Relaxed structures from a DFT study of B on Al's site next to Mg on Al's site in AlN (P63mc)

They can include metastable forms and reference structures, such as a clean host or a free molecule. Learned potentials proposed many of the starting structures, and made any amorphous part.

A periodic cell (Al148BMgN150, charge +1, net moment 2 μB), relaxed in DD-r2SCAN (23.6% exact exchange):
300
Lattice="15.468 0 0 -7.734 13.3956 0 0 0 14.8518" pbc="T T T"
Al 12.349 1.724 0.017
Al -0.003 1.8 0
Al 3.082 1.792 -0.001
Al 6.155 1.804 0.004
Al 9.224 1.801 0.014
Al 4.628 4.472 -0.001
Al 10.823 4.459 0.004
Al -3.094 7.144 0
Al 3.08 7.139 0
Al 6.197 7.122 0.001
Al 4.653 9.714 0.027
Al -1.544 9.83 0.004
Al 7.746 9.816 -0.001
Al 1.588 9.876 0.017
Al -6.163 12.504 0.001
Al -0.042 12.544 0.014
Al 6.288 12.546 0.027
B 2.609 12.782 0.171
N 2.873 12.629 1.611
N 0.004 1.811 1.889
N 3.085 1.792 1.889
N 6.165 1.798 1.892
N 9.238 1.823 1.891
N 12.361 1.781 1.894
N -1.557 4.467 1.888
N 1.538 4.47 1.888
N 4.63 4.469 1.889
N 7.724 4.47 1.888
N 10.82 4.467 1.892
N -3.097 7.146 1.89
N 3.073 7.127 1.889
N 6.193 7.128 1.89
N 9.28 7.143 1.89
N -0.007 7.152 1.888
N 4.625 9.705 1.88
N -4.64 9.823 1.89
N -1.553 9.829 1.892
N 1.544 9.837 1.894
N 7.732 9.824 1.89
N -6.171 12.505 1.89
N -3.103 12.508 1.888
N -0.054 12.52 1.891
N 6.281 12.574 1.88
Mg 4.562 11.654 2.186
Al 10.786 0.938 2.432
Al 1.486 11.622 2.432
Al 1.542 0.897 2.472
Al 4.625 0.898 2.477
Al 7.702 0.911 2.482
Al 13.937 0.916 2.478
Al -0.004 3.585 2.476
Al 3.084 3.577 2.474
Al 6.175 3.582 2.477
Al 9.265 3.597 2.482
Al 12.367 3.578 2.472
Al 1.533 6.247 2.476
Al -1.553 6.254 2.472
Al 4.634 6.253 2.472
Al 7.735 6.25 2.476
Al 10.826 6.255 2.476
Al -3.098 8.929 2.476
Al -0.009 8.933 2.472
Al 3.081 8.904 2.478
Al 6.188 8.916 2.473
Al 9.281 8.93 2.472
Al -4.639 11.608 2.476
Al -1.576 11.61 2.482
Al 7.747 11.615 2.473
N 10.816 0.884 4.324
N 1.548 11.623 4.324
N 1.542 0.895 4.366
N 4.635 0.894 4.368
N 7.725 0.898 4.367
N 13.923 0.908 4.368
N -0.006 3.58 4.367
N 3.087 3.575 4.366
N 6.183 3.576 4.368
N 9.278 3.576 4.37
N 12.368 3.57 4.363
N 7.737 6.247 4.367
N -1.55 6.253 4.365
N 1.537 6.251 4.367
N 4.635 6.254 4.366
N 10.828 6.251 4.367
N -3.094 8.93 4.367
N -0.002 8.936 4.363
N 3.081 8.921 4.368
N 6.195 8.92 4.367
N 9.283 8.929 4.364
N -4.636 11.608 4.367
N -1.552 11.609 4.37
N 7.746 11.607 4.367
N 4.635 11.612 4.541
Al 9.268 1.795 4.943
Al 12.368 1.788 4.94
Al 6.191 7.131 4.95
Al 1.542 9.827 4.94
Al 7.74 9.819 4.949
Al -6.174 12.505 4.95
Al -0.014 12.508 4.943
Al 0.005 1.801 4.953
Al 3.089 1.79 4.95
Al 6.177 1.792 4.955
Al -1.553 4.468 4.952
Al 1.541 4.468 4.953
Al 4.634 4.466 4.95
Al 7.729 4.466 4.956
Al 10.826 4.468 4.955
Al -3.095 7.145 4.953
Al -0.006 7.147 4.952
Al 3.083 7.132 4.953
Al 9.282 7.143 4.951
Al 4.64 9.748 4.953
Al -4.639 9.822 4.951
Al -1.551 9.823 4.955
Al -3.097 12.505 4.956
Al 3.024 12.542 4.971
Al 6.252 12.54 4.953
N -0.004 1.788 6.844
N 3.091 1.788 6.841
N 6.187 1.786 6.845
N 9.283 1.781 6.835
N 12.366 1.783 6.832
N -1.552 4.465 6.845
N 1.543 4.467 6.844
N 4.637 4.466 6.841
N 7.733 4.461 6.845
N 10.826 4.462 6.846
N -3.094 7.144 6.844
N -0.003 7.148 6.845
N 3.09 7.146 6.844
N 6.187 7.14 6.84
N 9.281 7.142 6.842
N -4.639 9.823 6.842
N -1.545 9.825 6.846
N 1.545 9.832 6.832
N 4.64 9.821 6.838
N 7.736 9.821 6.839
N -6.184 12.504 6.84
N -3.091 12.504 6.845
N 0.005 12.502 6.835
N 3.094 12.502 6.841
N 6.188 12.504 6.838
Al 1.546 0.895 7.426
Al 4.637 0.895 7.427
Al 7.733 0.893 7.428
Al 10.827 0.903 7.435
Al 13.917 0.903 7.427
Al -0.003 3.576 7.429
Al 3.09 3.574 7.426
Al 6.183 3.573 7.427
Al 9.28 3.57 7.429
Al 12.372 3.57 7.43
Al 7.736 6.248 7.426
Al -1.549 6.252 7.43
Al 1.542 6.252 7.429
Al 4.638 6.25 7.426
Al 10.828 6.25 7.428
Al -3.093 8.93 7.428
Al 0 8.933 7.43
Al 3.082 8.929 7.427
Al 6.197 8.923 7.423
Al 9.286 8.927 7.425
Al -4.637 11.609 7.426
Al -1.546 11.611 7.429
Al 1.538 11.605 7.435
Al 4.647 11.605 7.425
Al 7.745 11.604 7.423
N 1.544 0.894 9.315
N 4.638 0.895 9.317
N 7.735 0.892 9.323
N 10.826 0.886 9.321
N 13.914 0.894 9.319
N -0.004 3.573 9.32
N 3.09 3.574 9.317
N 6.184 3.573 9.317
N 9.281 3.562 9.323
N 12.372 3.561 9.325
N 7.736 6.247 9.316
N 10.829 6.247 9.318
N -1.546 6.25 9.322
N 1.543 6.254 9.32
N 4.638 6.253 9.315
N -3.089 8.93 9.318
N 0.008 8.937 9.325
N 3.088 8.935 9.319
N 6.192 8.926 9.31
N 9.285 8.927 9.314
N -4.636 11.609 9.316
N -1.539 11.613 9.323
N 1.551 11.613 9.321
N 4.648 11.605 9.311
N 7.74 11.607 9.31
Al -0.001 1.788 9.9
Al 3.09 1.788 9.9
Al 6.183 1.788 9.899
Al 9.281 1.78 9.913
Al 12.366 1.779 9.919
Al -1.551 4.464 9.906
Al 1.543 4.467 9.901
Al 4.636 4.466 9.9
Al 7.733 4.461 9.9
Al 10.827 4.462 9.903
Al -3.094 7.144 9.903
Al -0.001 7.148 9.906
Al 3.091 7.144 9.9
Al 6.189 7.137 9.897
Al 9.283 7.141 9.9
Al -4.637 9.822 9.9
Al -1.545 9.825 9.903
Al 1.548 9.833 9.919
Al 4.646 9.813 9.89
Al 7.74 9.819 9.895
Al -6.181 12.504 9.897
Al -3.091 12.505 9.9
Al 0.005 12.504 9.913
Al 3.103 12.497 9.894
Al 6.199 12.502 9.89
N -0.007 1.786 11.791
N 3.088 1.789 11.791
N 6.182 1.789 11.79
N 9.288 1.768 11.814
N 12.348 1.761 11.827
N -1.559 4.459 11.8
N 1.54 4.469 11.791
N 4.635 4.468 11.791
N 7.735 4.456 11.791
N 10.826 4.459 11.795
N -3.094 7.144 11.793
N 3.09 7.149 11.791
N 6.19 7.135 11.786
N 9.284 7.14 11.791
N -0.001 7.157 11.8
N -4.636 9.822 11.791
N -1.542 9.827 11.795
N 4.65 9.809 11.777
N 7.741 9.819 11.785
N 1.555 9.858 11.827
N -6.178 12.504 11.786
N -3.086 12.505 11.791
N 0.019 12.505 11.814
N 3.124 12.485 11.785
N 6.204 12.501 11.777
Al 4.668 11.593 12.326
Al 10.811 0.84 12.403
Al 1.544 0.893 12.373
Al 4.633 0.896 12.373
Al 7.72 0.901 12.38
Al 13.922 0.887 12.372
Al -0.005 3.573 12.374
Al 3.087 3.575 12.375
Al 6.18 3.576 12.373
Al 9.281 3.567 12.372
Al 12.364 3.559 12.385
Al 7.738 6.245 12.371
Al 10.829 6.247 12.375
Al -1.549 6.252 12.378
Al 1.543 6.254 12.374
Al 4.638 6.253 12.373
Al -3.09 8.93 12.375
Al 0.006 8.945 12.385
Al 3.099 8.932 12.372
Al 6.2 8.918 12.364
Al 9.288 8.926 12.374
Al -4.633 11.608 12.371
Al -1.542 11.611 12.372
Al 1.584 11.649 12.403
Al 7.751 11.604 12.364
N 4.879 11.471 14.222
N 10.741 0.698 14.346
N 1.537 0.894 14.266
N 4.627 0.896 14.265
N 7.7 0.912 14.271
N 13.912 0.896 14.259
N 12.347 3.521 14.278
N -0.01 3.576 14.263
N 3.083 3.577 14.266
N 6.177 3.581 14.265
N 9.282 3.558 14.263
N 7.743 6.241 14.261
N 10.832 6.241 14.267
N -1.547 6.251 14.269
N 1.538 6.257 14.263
N 4.634 6.259 14.266
N -3.083 8.931 14.267
N 3.086 8.936 14.259
N 6.211 8.905 14.254
N 9.291 8.924 14.265
N 0.03 8.978 14.278
N -4.628 11.606 14.261
N -1.535 11.614 14.263
N 7.767 11.6 14.254
N 1.672 11.781 14.346
Al -1.562 4.454 14.849
Al 1.536 4.471 14.85
Al 0.002 7.162 14.849
Al 7.728 4.463 14.85
Al 9.286 7.139 14.85
Al -4.634 9.821 14.85
Al -3.095 12.508 14.85

A periodic cell (Al148BMgN150, net moment 1 μB), relaxed in DD-r2SCAN (23.6% exact exchange):
300
Lattice="15.468 0 0 -7.734 13.3956 0 0 0 14.8518" pbc="T T T"
Al 12.351 1.716 0.019
Al -0.007 1.793 0.001
Al 3.081 1.791 0.001
Al 6.159 1.802 0.007
Al 9.232 1.794 0.018
Al -1.561 4.451 -0.001
Al 1.536 4.471 0
Al 4.63 4.473 0.001
Al 7.731 4.462 0.001
Al 10.825 4.455 0.007
Al -3.093 7.143 0.002
Al 3.084 7.146 0.001
Al 6.197 7.129 0.002
Al 9.285 7.139 0
Al 0.005 7.163 -0.001
Al 4.656 9.731 0.026
Al -4.634 9.821 0
Al -1.54 9.83 0.007
Al 1.596 9.878 0.019
Al -6.169 12.501 0.002
Al -3.093 12.506 0.001
Al -0.032 12.54 0.018
Al 6.275 12.534 0.026
B 2.623 12.774 0.18
N 2.892 12.618 1.609
N 0.005 1.811 1.888
N 3.086 1.791 1.89
N 6.169 1.796 1.894
N 9.246 1.817 1.894
N 12.364 1.779 1.893
N -1.557 4.466 1.889
N 1.538 4.47 1.89
N 4.632 4.468 1.89
N 7.727 4.468 1.89
N 10.821 4.466 1.894
N -3.096 7.145 1.891
N 3.074 7.127 1.888
N 6.196 7.126 1.889
N 9.282 7.142 1.89
N -0.007 7.151 1.889
N 4.63 9.697 1.853
N -4.639 9.822 1.89
N -1.551 9.828 1.894
N 1.547 9.835 1.893
N 7.734 9.823 1.885
N -6.167 12.503 1.889
N -3.1 12.506 1.89
N -0.045 12.516 1.894
N 6.291 12.574 1.853
Al 10.797 0.919 2.442
Al 1.508 11.622 2.442
Mg 4.595 11.635 2.377
Al 1.539 0.895 2.472
Al 4.627 0.897 2.479
Al 7.709 0.907 2.485
Al 13.937 0.897 2.478
Al -0.004 3.581 2.478
Al 3.084 3.577 2.475
Al 6.177 3.581 2.479
Al 9.269 3.59 2.486
Al 12.369 3.57 2.475
Al 1.537 6.25 2.478
Al -1.551 6.253 2.474
Al 4.635 6.256 2.472
Al 7.735 6.251 2.478
Al 10.827 6.253 2.478
Al -3.096 8.929 2.478
Al -0.002 8.935 2.475
Al 3.097 8.914 2.478
Al 6.179 8.922 2.472
Al 9.277 8.932 2.473
Al -4.64 11.608 2.478
Al -1.569 11.61 2.486
Al 7.736 11.62 2.472
N 10.814 0.881 4.333
N 1.55 11.626 4.333
N 1.542 0.896 4.365
N 4.634 0.895 4.37
N 7.723 0.899 4.37
N 13.919 0.901 4.368
N -0.005 3.577 4.369
N 3.087 3.575 4.367
N 6.182 3.576 4.37
N 9.277 3.574 4.373
N 12.368 3.57 4.365
N 7.734 6.25 4.369
N -1.549 6.252 4.367
N 1.54 6.253 4.369
N 4.635 6.253 4.365
N 10.827 6.251 4.369
N -3.094 8.931 4.369
N -0.002 8.936 4.365
N 3.085 8.927 4.368
N 6.186 8.929 4.367
N 9.281 8.93 4.365
N -4.64 11.61 4.369
N -1.551 11.611 4.373
N 4.617 11.622 4.44
N 7.734 11.611 4.367
Al 9.276 1.784 4.946
Al 12.367 1.778 4.938
Al 6.183 7.147 4.947
Al 1.549 9.833 4.938
Al 4.635 9.841 4.939
Al 7.729 9.826 4.943
Al -6.192 12.503 4.947
Al -0.001 12.507 4.946
Al 6.169 12.498 4.939
Al -0.006 1.788 4.951
Al 3.086 1.789 4.95
Al 6.178 1.791 4.956
Al -1.553 4.465 4.952
Al 1.541 4.468 4.953
Al 4.634 4.47 4.95
Al 7.729 4.467 4.957
Al 10.825 4.465 4.955
Al -3.095 7.145 4.953
Al -0.003 7.149 4.952
Al 3.089 7.147 4.951
Al 9.279 7.145 4.951
Al -4.643 9.824 4.951
Al -1.548 9.825 4.955
Al -3.098 12.505 4.957
Al 3.096 12.501 4.968
N -0.003 1.79 6.844
N 3.091 1.788 6.842
N 6.185 1.787 6.847
N 9.278 1.786 6.839
N 12.364 1.784 6.834
N -1.553 4.465 6.845
N 1.542 4.467 6.844
N 4.636 4.466 6.842
N 7.732 4.463 6.847
N 10.826 4.463 6.847
N -3.094 7.144 6.845
N -0.004 7.148 6.845
N 3.088 7.144 6.844
N 6.187 7.139 6.839
N 9.281 7.142 6.842
N -4.639 9.823 6.842
N -1.547 9.825 6.847
N 1.543 9.832 6.834
N 4.638 9.812 6.846
N 7.736 9.822 6.837
N -6.183 12.505 6.839
N -3.093 12.504 6.847
N -0.002 12.504 6.839
N 6.195 12.509 6.846
N 3.077 12.512 6.859
Al 1.543 0.894 7.422
Al 4.636 0.895 7.427
Al 7.733 0.893 7.428
Al 10.822 0.896 7.432
Al 13.916 0.895 7.42
Al -0.004 3.574 7.427
Al 3.089 3.574 7.426
Al 6.183 3.574 7.427
Al 9.279 3.57 7.429
Al 12.371 3.567 7.428
Al -1.548 6.252 7.429
Al 1.543 6.253 7.427
Al 4.637 6.253 7.422
Al 7.734 6.25 7.424
Al 10.827 6.25 7.427
Al -3.093 8.931 7.427
Al 0.003 8.935 7.428
Al 3.089 8.933 7.42
Al 6.188 8.927 7.414
Al 9.281 8.93 7.421
Al -4.64 11.61 7.424
Al -1.546 11.612 7.429
Al 1.541 11.612 7.432
Al 4.641 11.608 7.396
Al 7.736 11.61 7.414
N 1.544 0.894 9.314
N 4.638 0.895 9.319
N 7.734 0.892 9.326
N 10.824 0.893 9.322
N 13.914 0.9 9.317
N -0.004 3.574 9.319
N 3.09 3.574 9.317
N 6.184 3.573 9.319
N 9.28 3.565 9.324
N 12.372 3.564 9.325
N 7.737 6.246 9.315
N 10.83 6.247 9.319
N -1.546 6.25 9.323
N 1.543 6.253 9.319
N 4.638 6.252 9.314
N -3.089 8.93 9.319
N 0.006 8.936 9.325
N 3.084 8.932 9.317
N 6.195 8.923 9.306
N 9.287 8.926 9.313
N -4.635 11.608 9.315
N -1.541 11.613 9.324
N 1.545 11.612 9.322
N 4.646 11.606 9.301
N 7.744 11.606 9.306
Al -0.003 1.787 9.897
Al 3.089 1.788 9.9
Al 6.183 1.788 9.9
Al 9.282 1.781 9.913
Al 12.366 1.779 9.915
Al -1.551 4.463 9.905
Al 1.543 4.467 9.901
Al 4.636 4.467 9.9
Al 7.733 4.462 9.9
Al 10.827 4.462 9.903
Al -3.094 7.144 9.903
Al -0.001 7.148 9.905
Al 3.091 7.145 9.897
Al 6.189 7.139 9.893
Al 9.283 7.142 9.899
Al -4.638 9.822 9.899
Al -1.545 9.825 9.903
Al 1.548 9.834 9.915
Al 4.646 9.815 9.872
Al 7.739 9.82 9.888
Al -6.183 12.503 9.893
Al -3.092 12.504 9.9
Al 0.005 12.503 9.913
Al 3.102 12.497 9.879
Al 6.197 12.501 9.872
N -0.005 1.786 11.788
N 3.089 1.789 11.791
N 6.182 1.788 11.792
N 9.288 1.768 11.815
N 12.348 1.762 11.823
N -1.558 4.459 11.8
N 1.54 4.468 11.792
N 4.635 4.467 11.791
N 7.736 4.456 11.792
N 10.827 4.458 11.795
N -3.093 7.143 11.794
N 3.091 7.147 11.788
N 6.191 7.133 11.783
N 9.284 7.139 11.79
N -0.001 7.156 11.8
N -4.634 9.822 11.79
N -1.542 9.827 11.795
N 4.651 9.806 11.761
N 7.743 9.818 11.778
N 1.554 9.857 11.823
N -6.176 12.504 11.783
N -3.085 12.505 11.792
N 0.018 12.505 11.815
N 3.121 12.486 11.773
N 6.207 12.502 11.761
Al 4.668 11.593 12.303
Al 10.814 0.837 12.401
Al 1.543 0.892 12.373
Al 4.634 0.896 12.375
Al 7.722 0.899 12.382
Al 13.922 0.884 12.366
Al -0.004 3.571 12.375
Al 3.087 3.575 12.376
Al 6.181 3.576 12.375
Al 9.282 3.565 12.374
Al 12.365 3.556 12.386
Al 7.738 6.245 12.372
Al 10.83 6.247 12.376
Al -1.547 6.251 12.379
Al 1.545 6.255 12.375
Al 4.639 6.254 12.373
Al -3.089 8.93 12.376
Al 0.009 8.946 12.386
Al 3.101 8.934 12.366
Al 6.199 8.92 12.358
Al 9.287 8.926 12.373
Al -4.634 11.609 12.372
Al -1.54 11.611 12.374
Al 1.588 11.649 12.401
Al 7.749 11.604 12.358
N 13.912 0.894 14.25
N 3.088 8.937 14.25
N 6.214 8.904 14.242
N 4.884 11.468 14.182
N 7.769 11.599 14.242
N 10.745 0.696 14.343
N 1.538 0.893 14.265
N 4.629 0.896 14.267
N 7.702 0.911 14.273
N 12.349 3.52 14.278
N -0.009 3.574 14.263
N 3.085 3.577 14.267
N 6.179 3.58 14.267
N 9.284 3.556 14.265
N 7.743 6.24 14.262
N 10.833 6.24 14.268
N -1.546 6.25 14.27
N 1.54 6.257 14.263
N 4.636 6.258 14.265
N -3.082 8.93 14.268
N 9.293 8.923 14.264
N 0.032 8.978 14.278
N -4.626 11.606 14.262
N -1.532 11.614 14.265
N 1.675 11.778 14.343
Al 7.743 9.818 14.848

A periodic cell (Al148BMgN150, charge -1), relaxed in DD-r2SCAN (23.6% exact exchange):
300
Lattice="15.468 0 0 -7.734 13.3956 0 0 0 14.8518" pbc="T T T"
Al 3.091 1.791 0.004
Al 6.186 1.787 0.003
Al 9.282 1.787 0.003
Al -1.545 4.476 0.027
Al 1.544 4.476 0.006
Al 4.636 4.467 0.002
Al 7.734 4.465 0.002
Al -3.082 7.14 0.011
Al 3.083 7.141 0.012
Al 6.184 7.143 0.004
Al 9.286 7.143 0.005
Al -4.636 9.822 0.001
Al -1.539 9.817 0.013
Al 1.539 9.818 0.011
Al 4.637 9.822 0
Al 7.735 9.823 0.002
Al -6.187 12.504 0.001
Al -3.092 12.502 0.004
Al 0 12.501 0.003
Al 3.092 12.502 0.003
Al 6.187 12.504 0.002
N 0.01 7.154 1.843
N -0.001 1.78 1.874
N 3.091 1.794 1.897
N 6.186 1.787 1.894
N 9.28 1.787 1.894
N 12.374 1.781 1.88
N -1.543 4.488 1.928
N 1.549 4.491 1.893
N 4.639 4.468 1.891
N 7.731 4.466 1.891
N 10.821 4.47 1.879
N -3.075 7.143 1.904
N 3.077 7.141 1.908
N 6.183 7.142 1.897
N 9.288 7.142 1.898
N -4.637 9.823 1.89
N -1.531 9.812 1.911
N 1.535 9.813 1.907
N 4.638 9.821 1.891
N 7.735 9.821 1.893
N -6.186 12.501 1.89
N -3.089 12.5 1.897
N 0 12.501 1.893
N 3.089 12.496 1.894
N 6.186 12.5 1.892
Al 1.542 0.895 2.48
Al 4.638 0.895 2.48
Al 7.734 0.893 2.479
Al 10.83 0.892 2.481
Al 13.921 0.898 2.477
Al 0.012 3.567 2.493
Al 3.084 3.587 2.484
Al 6.184 3.576 2.478
Al 9.284 3.576 2.48
Al 12.366 3.571 2.494
Al 10.847 6.248 2.482
Al -1.495 6.294 2.531
Al 1.503 6.274 2.514
Al 4.627 6.252 2.482
Al 7.736 6.251 2.479
Al -3.09 8.929 2.486
Al 0.004 8.885 2.519
Al 3.091 8.929 2.482
Al 6.186 8.93 2.477
Al 9.285 8.929 2.478
Al -4.64 11.608 2.478
Al -1.541 11.6 2.483
Al 1.542 11.6 2.482
Al 4.639 11.609 2.478
Al 7.734 11.61 2.478
N 0.107 3.503 4.328
N 12.282 3.525 4.336
N 1.558 0.872 4.367
N 4.639 0.893 4.37
N 7.73 0.887 4.369
N 10.814 0.867 4.369
N 13.92 0.888 4.366
N 3.092 3.605 4.372
N 6.179 3.578 4.369
N 9.259 3.576 4.369
N 4.604 6.262 4.373
N 7.735 6.256 4.371
N 10.875 6.257 4.373
N 1.376 6.356 4.428
N -1.352 6.499 4.405
N 0.018 8.77 4.435
N 3.099 8.934 4.367
N 6.186 8.929 4.367
N 9.283 8.929 4.368
N -3.104 8.954 4.368
N -4.638 11.608 4.367
N -1.534 11.581 4.372
N 1.532 11.575 4.372
N 4.639 11.604 4.368
N 7.734 11.604 4.369
Al 0.012 1.788 4.946
Al 3.083 1.802 4.945
Al 9.281 1.786 4.949
Al 12.365 1.793 4.945
Mg -1.513 4.51 4.934
Al 1.505 4.497 4.948
Al 10.831 4.454 4.95
Al 6.173 7.145 4.95
Al 9.304 7.14 4.949
Al -3.088 12.493 4.949
Al 6.185 1.788 4.951
Al 4.632 4.475 4.955
Al 7.727 4.467 4.954
Al -3.018 7.175 4.954
B -0.035 7.172 4.965
Al 3.028 7.157 4.952
Al -4.64 9.826 4.955
Al -1.529 9.773 4.952
Al 1.537 9.775 4.959
Al 4.64 9.821 4.953
Al 7.735 9.819 4.952
Al -6.184 12.498 4.953
Al 0 12.492 4.953
Al 3.084 12.484 4.952
Al 6.185 12.505 4.951
N -0.005 7.156 6.642
N 0.002 1.778 6.846
N 3.092 1.79 6.84
N 6.186 1.788 6.843
N 9.278 1.786 6.843
N 12.37 1.781 6.845
N 1.544 4.468 6.84
N 4.64 4.468 6.845
N 7.729 4.466 6.846
N 10.821 4.465 6.847
N 6.184 7.144 6.841
N 9.283 7.144 6.841
N -3.093 7.154 6.842
N 3.089 7.15 6.839
N -4.644 9.827 6.846
N -1.55 9.824 6.839
N 1.551 9.823 6.844
N 4.642 9.823 6.844
N 7.734 9.821 6.844
N -6.186 12.499 6.846
N -3.093 12.502 6.841
N -0.001 12.503 6.843
N 3.09 12.497 6.844
N 6.186 12.5 6.844
N -1.547 4.465 6.968
Al 1.544 0.895 7.424
Al 4.637 0.895 7.422
Al 7.733 0.893 7.425
Al 10.828 0.892 7.423
Al 13.92 0.898 7.422
Al -0.009 3.573 7.428
Al 3.085 3.58 7.418
Al 6.184 3.574 7.427
Al 9.281 3.574 7.425
Al 12.381 3.577 7.429
Al 10.838 6.249 7.418
Al -1.528 6.255 7.375
Al 1.516 6.264 7.356
Al 4.632 6.254 7.42
Al 7.735 6.253 7.423
Al -3.095 8.931 7.424
Al -0.001 8.907 7.365
Al 3.094 8.931 7.424
Al 6.187 8.93 7.426
Al 9.282 8.928 7.426
Al -4.64 11.61 7.428
Al -1.546 11.606 7.421
Al 1.544 11.605 7.424
Al 4.64 11.61 7.426
Al 7.733 11.609 7.426
N 1.549 0.89 9.319
N 4.639 0.893 9.316
N 7.732 0.893 9.318
N 10.823 0.889 9.318
N 13.92 0.892 9.32
N 0.014 3.562 9.328
N 3.095 3.575 9.313
N 6.185 3.573 9.32
N 9.275 3.572 9.32
N 12.358 3.565 9.331
N -1.534 6.279 9.294
N 1.53 6.262 9.274
N 4.637 6.253 9.313
N 7.733 6.253 9.317
N 10.829 6.252 9.315
N -3.097 8.937 9.314
N 0.001 8.92 9.277
N 3.095 8.933 9.313
N 6.187 8.93 9.319
N 9.28 8.931 9.319
N -4.64 11.61 9.32
N -1.546 11.61 9.314
N 1.544 11.608 9.316
N 4.639 11.608 9.319
N 7.734 11.608 9.319
Al -1.545 4.473 9.85
Al 0.001 1.786 9.902
Al 3.092 1.79 9.898
Al 6.185 1.787 9.901
Al 9.28 1.786 9.9
Al 12.371 1.787 9.902
Al 1.544 4.474 9.882
Al 4.637 4.467 9.898
Al 7.732 4.466 9.901
Al 10.826 4.465 9.902
Al -3.086 7.147 9.886
Al -0.001 7.149 9.896
Al 3.082 7.143 9.88
Al 6.184 7.144 9.9
Al 9.284 7.143 9.899
Al -4.64 9.824 9.902
Al -1.542 9.818 9.882
Al 1.541 9.818 9.882
Al 4.639 9.823 9.902
Al 7.734 9.823 9.902
Al -6.187 12.503 9.901
Al -3.092 12.503 9.901
Al -0.001 12.502 9.9
Al 3.091 12.501 9.9
Al 6.186 12.504 9.9
N 0 1.786 11.796
N 3.094 1.788 11.791
N 6.186 1.787 11.794
N 9.279 1.786 11.792
N 12.373 1.784 11.795
N -1.547 4.47 11.764
N 1.548 4.472 11.78
N 4.639 4.467 11.792
N 7.732 4.467 11.793
N 10.825 4.468 11.796
N -3.093 7.147 11.783
N 0.002 7.148 11.785
N 3.091 7.145 11.776
N 6.185 7.144 11.793
N 9.28 7.145 11.792
N -4.639 9.823 11.795
N -1.544 9.823 11.779
N 1.544 9.822 11.779
N 4.638 9.822 11.794
N 7.734 9.822 11.794
N -6.187 12.502 11.793
N -3.092 12.503 11.794
N -0.001 12.502 11.793
N 3.091 12.501 11.793
N 6.186 12.5 11.792
Al 1.547 0.895 12.376
Al 4.639 0.894 12.379
Al 7.733 0.893 12.378
Al 10.827 0.893 12.377
Al 13.921 0.893 12.375
Al -0.005 3.581 12.365
Al 3.089 3.576 12.374
Al 6.185 3.574 12.377
Al 9.281 3.573 12.376
Al 12.382 3.578 12.368
Al -1.547 6.247 12.364
Al 1.548 6.253 12.368
Al 4.635 6.254 12.374
Al 7.734 6.252 12.378
Al 10.832 6.254 12.375
Al -3.088 8.928 12.375
Al 0 8.932 12.37
Al 3.088 8.928 12.373
Al 6.186 8.93 12.378
Al 9.282 8.929 12.378
Al -4.64 11.61 12.378
Al -1.547 11.605 12.377
Al 1.546 11.605 12.375
Al 4.639 11.609 12.377
Al 7.734 11.61 12.377
N 1.549 0.893 14.265
N 4.639 0.893 14.271
N 7.733 0.892 14.27
N 10.825 0.892 14.267
N 13.921 0.891 14.262
N -0.003 3.58 14.265
N 3.09 3.575 14.266
N 6.185 3.574 14.268
N 9.28 3.572 14.266
N 12.382 3.577 14.266
N -1.546 6.25 14.254
N 1.55 6.254 14.251
N 4.635 6.255 14.269
N 7.734 6.253 14.271
N 10.833 6.257 14.267
N -3.087 8.93 14.27
N 0 8.935 14.255
N 3.089 8.928 14.269
N 6.186 8.93 14.27
N 9.282 8.93 14.27
N -4.639 11.609 14.269
N -1.547 11.605 14.271
N 1.546 11.604 14.269
N 4.639 11.609 14.268
N 7.734 11.609 14.268
Al -0.002 1.79 14.846
Al 12.376 1.789 14.849
Al 10.831 4.467 14.849
Al 0.001 7.145 14.832
